Relaxed structures: P-3m1 MgBr2(0001) on I4/mmm Cs2HgO2(101)

8 cells of MgBr2(0001) on 3 of Cs2HgO2(101), with [14-50] along [1-3-1]; the film is strained by −0.5% and −1.3% in the plane and +1.0% along its normal. The learned potential PET-MAD placed the film on the substrate, for up to three pairs of terminations. DFT then relaxed up to 6 Å on each side of the interface, with the rest of the substrate held and the rest of the film rigid, and the same atoms of each slab alone.

The interface (48 Br, 30 Cs, 15 Hg, 24 Mg and 30 O atoms), relaxed in r2SCAN+rVV10:
147
Lattice="-6.5365 -7.6083 0 6.5365 -7.6083 0 0 0 51.84" pbc="T T F"
Cs 0.001 -14.709 6.73
Cs -2.178 -7.101 6.73
Cs 2.18 -7.101 6.73
O 0.005 -12.147 7.769
O -2.174 -4.539 7.769
O 2.184 -4.539 7.769
Hg -0.001 -10.217 8.038
Hg -2.18 -2.608 8.038
Hg 2.178 -2.608 8.038
O -4.364 -8.262 8.383
O -0.006 -8.262 8.383
O 4.351 -8.262 8.383
Cs -4.362 -5.48 9.55
Cs -0.004 -5.48 9.55
Cs 4.354 -5.48 9.55
Cs -2.181 -8.531 10.844
Cs 2.177 -8.531 10.844
Cs -0.002 -0.923 10.844
O 0 -13.373 11.739
O -2.179 -5.765 11.739
O 2.179 -5.765 11.739
Hg 0 -11.473 12.307
Hg -2.179 -3.864 12.307
Hg 2.179 -3.864 12.307
O -4.358 -9.572 12.875
O 0 -9.572 12.875
O 4.358 -9.572 12.875
Cs -4.358 -6.785 13.708
Cs 0 -6.785 13.708
Cs 4.358 -6.785 13.708
Cs -2.179 -9.8 15.081
Cs 2.179 -9.8 15.081
Cs 0 -2.192 15.081
O 0 -14.621 15.914
O -2.179 -7.013 15.914
O 2.179 -7.013 15.914
Hg 0 -12.721 16.482
Hg -2.179 -5.112 16.482
Hg 2.179 -5.112 16.482
O 0 -10.82 17.05
O -2.179 -3.212 17.05
O 2.179 -3.212 17.05
Cs -4.358 -8.033 17.884
Cs 0 -8.033 17.884
Cs 4.358 -8.033 17.884
Cs -2.179 -11.048 19.256
Cs 2.179 -11.048 19.256
Cs 0 -3.44 19.256
O -2.179 -8.261 20.09
O 2.179 -8.261 20.09
O 0 -0.652 20.09
Hg 0 -13.969 20.657
Hg -2.179 -6.36 20.657
Hg 2.179 -6.36 20.657
O 0.003 -12.076 21.177
O -2.184 -4.467 21.177
O 2.178 -4.466 21.176
Cs -4.359 -9.302 22.088
Cs 0.004 -9.311 22.111
Cs 4.351 -9.311 22.111
Cs -2.166 -12.399 23.382
Cs 2.176 -12.392 23.416
Cs -0.018 -4.789 23.384
O -2.147 -9.6 24.483
O -0.041 -1.993 24.488
O 2.173 -9.635 24.56
Hg -2.161 -7.654 24.881
Hg 2.175 -7.677 24.889
Hg -0.026 -0.047 24.883
O 2.177 -5.743 25.138
O -0.008 -13.339 25.197
O -2.176 -5.731 25.199
Cs 2.177 -3.127 26.011
Cs -0.015 -10.761 26.17
Cs -2.177 -3.154 26.174
Br -1.131 -12.784 29.499
Br 2.139 -10.884 29.494
Br -1.138 -8.986 29.505
Br -4.385 -7.095 29.49
Br 2.152 -7.079 29.49
Br -1.114 -5.171 29.499
Br -1.115 -1.383 29.506
Br 2.14 -3.28 29.588
Mg -0.02 -14.684 31.001
Mg -0.053 -10.892 31.03
Mg 3.226 -8.968 31.012
Mg -0.02 -7.077 31.001
Mg -3.299 -5.196 30.997
Mg 3.242 -5.204 31.045
Mg -3.307 -8.963 31.06
Mg -0.057 -3.286 31.07
Br 1.06 -12.788 32.523
Br 1.048 -8.986 32.525
Br -2.202 -7.072 32.535
Br 4.335 -7.092 32.536
Br -2.242 -3.278 32.534
Br -2.215 -10.887 32.555
Br 1.051 -5.195 32.554
Br 1.04 -1.364 32.555
Br -1.142 -12.791 35.821
Br 2.126 -10.889 35.821
Br -1.142 -8.987 35.821
Br -4.41 -7.085 35.821
Br 2.126 -7.085 35.821
Br -1.142 -5.182 35.821
Br 2.126 -3.28 35.821
Br -1.142 -1.378 35.821
Mg -0.052 -14.693 37.333
Mg -0.052 -10.889 37.333
Mg -3.321 -8.987 37.333
Mg 3.216 -8.987 37.333
Mg -0.052 -7.085 37.333
Mg -3.321 -5.183 37.333
Mg 3.216 -5.182 37.333
Mg -0.052 -3.28 37.333
Br 1.037 -12.791 38.846
Br -2.231 -10.889 38.846
Br 1.037 -8.987 38.846
Br -2.231 -7.085 38.846
Br 4.305 -7.085 38.846
Br 1.037 -5.182 38.846
Br -2.231 -3.28 38.846
Br 1.037 -1.378 38.846
Br -1.151 -12.796 42.152
Br 2.117 -10.894 42.152
Br -1.151 -8.992 42.152
Br -4.419 -7.09 42.152
Br 2.117 -7.09 42.152
Br -1.151 -5.188 42.152
Br 2.117 -3.286 42.152
Br -1.151 -1.384 42.152
Mg -0.065 -14.697 43.661
Mg -0.065 -10.893 43.661
Mg -3.333 -8.991 43.661
Mg 3.203 -8.991 43.661
Mg -0.065 -7.089 43.661
Mg -3.333 -5.186 43.661
Mg 3.203 -5.186 43.661
Mg -0.065 -3.284 43.661
Br 1.025 -12.795 45.179
Br -2.244 -10.893 45.179
Br 1.025 -8.991 45.179
Br -2.244 -7.089 45.179
Br 4.293 -7.089 45.179
Br 1.025 -5.187 45.179
Br -2.244 -3.285 45.179
Br 1.025 -1.382 45.179

The strained slab of P-3m1 MgBr2(0001) alone (48 Br and 24 Mg atoms), relaxed in r2SCAN+rVV10:
72
Lattice="-6.5365 -7.6083 0 6.5365 -7.6083 0 0 0 28.8" pbc="T T F"
Br -1.118 -12.794 6.561
Br 2.152 -10.892 6.56
Br -1.119 -8.987 6.562
Br -4.385 -7.087 6.561
Br 2.151 -7.089 6.56
Br -1.119 -5.186 6.56
Br 2.15 -3.284 6.562
Br -1.118 -1.382 6.559
Mg -0.031 -14.694 8.076
Mg -0.032 -10.888 8.076
Mg -3.301 -8.986 8.077
Mg 3.237 -8.987 8.076
Mg -0.031 -7.083 8.079
Mg -3.3 -5.182 8.078
Mg 3.236 -5.184 8.077
Mg -0.033 -3.282 8.077
Br 1.057 -12.793 9.586
Br -2.211 -10.891 9.585
Br 1.058 -8.989 9.586
Br -2.211 -7.086 9.587
Br 4.327 -7.088 9.587
Br 1.059 -5.184 9.588
Br -2.212 -3.283 9.589
Br 1.057 -1.381 9.587
Br -1.132 -12.793 12.883
Br 2.137 -10.89 12.883
Br -1.132 -8.989 12.883
Br -4.4 -7.086 12.883
Br 2.137 -7.086 12.883
Br -1.132 -5.184 12.883
Br 2.137 -3.282 12.883
Br -1.132 -1.38 12.883
Mg -0.042 -14.695 14.395
Mg -0.042 -10.89 14.395
Mg -3.31 -8.989 14.395
Mg 3.226 -8.989 14.395
Mg -0.042 -7.086 14.395
Mg -3.31 -5.184 14.395
Mg 3.226 -5.184 14.395
Mg -0.042 -3.282 14.395
Br 1.047 -12.793 15.907
Br -2.221 -10.89 15.907
Br 1.047 -8.988 15.907
Br -2.221 -7.086 15.907
Br 4.316 -7.086 15.907
Br 1.047 -5.184 15.907
Br -2.221 -3.282 15.907
Br 1.047 -1.38 15.907
Br -1.141 -12.798 19.213
Br 2.128 -10.896 19.213
Br -1.141 -8.994 19.213
Br -4.409 -7.092 19.213
Br 2.128 -7.092 19.213
Br -1.141 -5.19 19.213
Br 2.128 -3.287 19.213
Br -1.141 -1.385 19.213
Mg -0.055 -14.699 20.723
Mg -0.055 -10.894 20.723
Mg -3.323 -8.992 20.723
Mg 3.214 -8.992 20.723
Mg -0.055 -7.09 20.723
Mg -3.323 -5.188 20.723
Mg 3.214 -5.188 20.723
Mg -0.055 -3.286 20.723
Br 1.035 -12.797 22.241
Br -2.233 -10.895 22.241
Br 1.035 -8.993 22.241
Br -2.233 -7.09 22.241
Br 4.303 -7.09 22.241
Br 1.035 -5.188 22.241
Br -2.233 -3.286 22.241
Br 1.035 -1.384 22.241
